Relaxed crystal structures

Ho2TeS2 (Immm), relaxed in r2SCAN+rVV10:
{"group": "Immm", "cell": {"a": 4.146, "b": 5.308, "c": 13.281}, "sites": [["Ho", "4i", 0, 0, 0.1671], ["Te", "2b", 0, 0.5, 0.5], ["S", "4j", 0.5, 0, 0.2986]]}

HoScS3 (R32), relaxed in r2SCAN+rVV10:
{"group": "R32", "cell": {"a": 6.638, "c": 17.938}, "sites": [["Ho", "6c", 0, 0, 0.0993], ["Sc", "6c", 0, 0, 0.4019], ["S", "9d", 0.3182, 0, 0], ["S", "9e", 0.7072, 0, 0.5]]}

HoLuS3 (R32), relaxed in r2SCAN+rVV10:
{"group": "R32", "cell": {"a": 6.766, "c": 18.244}, "sites": [["Ho", "6c", 0, 0, 0.1], ["Lu", "6c", 0, 0, 0.4005], ["S", "9d", 0.307, 0, 0], ["S", "9e", 0.7002, 0, 0.5]]}

Ho2SeS2 (C2), relaxed in r2SCAN+rVV10:
{"group": "C2", "cell": {"a": 13.12, "b": 6.923, "c": 7.313, "beta": 129.31}, "sites": [["Ho", "4c", 0.0905, 0.0071, 0.8895], ["Ho", "4c", 0.3954, 0, 0.598], ["S", "2a", 0, 0.3043, 0], ["S", "4c", 0.1512, 0.8507, 0.3033], ["S", "2b", 0, 0.2056, 0.5], ["Se", "4c", 0.346, 0.1519, 0.187]]}

Ho2SeS2 (C2), relaxed in r2SCAN:
{"group": "C2", "cell": {"a": 13.169, "b": 6.939, "c": 7.343, "beta": 129.38}, "sites": [["Ho", "4c", 0.0904, 0.0071, 0.8898], ["Ho", "4c", 0.3956, -0.0002, 0.5978], ["S", "2a", 0, 0.3041, 0], ["S", "4c", 0.1511, 0.8507, 0.303], ["S", "2b", 0, 0.2054, 0.5], ["Se", "4c", 0.3461, 0.152, 0.1879]]}

HoSiS3 (R-3), relaxed in r2SCAN+rVV10:
{"group": "R-3", "cell": {"a": 6.461, "c": 19.299}, "sites": [["Ho", "6c", 0, 0, 0.3341], ["Si", "6c", 0, 0, 0.058], ["S", "18f", -0.0012, 0.3209, 0.0859]]}

CsHoS2 (I4/mcm), relaxed in r2SCAN+rVV10:
{"group": "I4/mcm", "cell": {"a": 8.356, "c": 7.25}, "sites": [["Cs", "4a", 0, 0, 0.25], ["Ho", "4b", 0, 0.5, 0.25], ["S", "8h", 0.1587, 0.6587, 0]]}

Ho3ScS6 (R3), relaxed in r2SCAN+rVV10:
{"group": "R3", "cell": {"a": 6.732, "c": 18.103}, "sites": [["Ho", "3a", 0, 0, 0.0999], ["Ho", "3a", 0, 0, 0.8996], ["Ho", "3a", 0, 0, 0.3971], ["Sc", "3a", 0, 0, 0.5965], ["S", "9b", 0.3191, 0.0196, -0.0002], ["S", "9b", 0.7059, 0.0055, 0.5021]]}

HoS (Fm-3m), relaxed in r2SCAN+rVV10:
{"group": "Fm-3m", "cell": {"a": 5.457}, "sites": [["Ho", "4a", 0, 0, 0], ["S", "4b", 0.5, 0.5, 0.5]]}
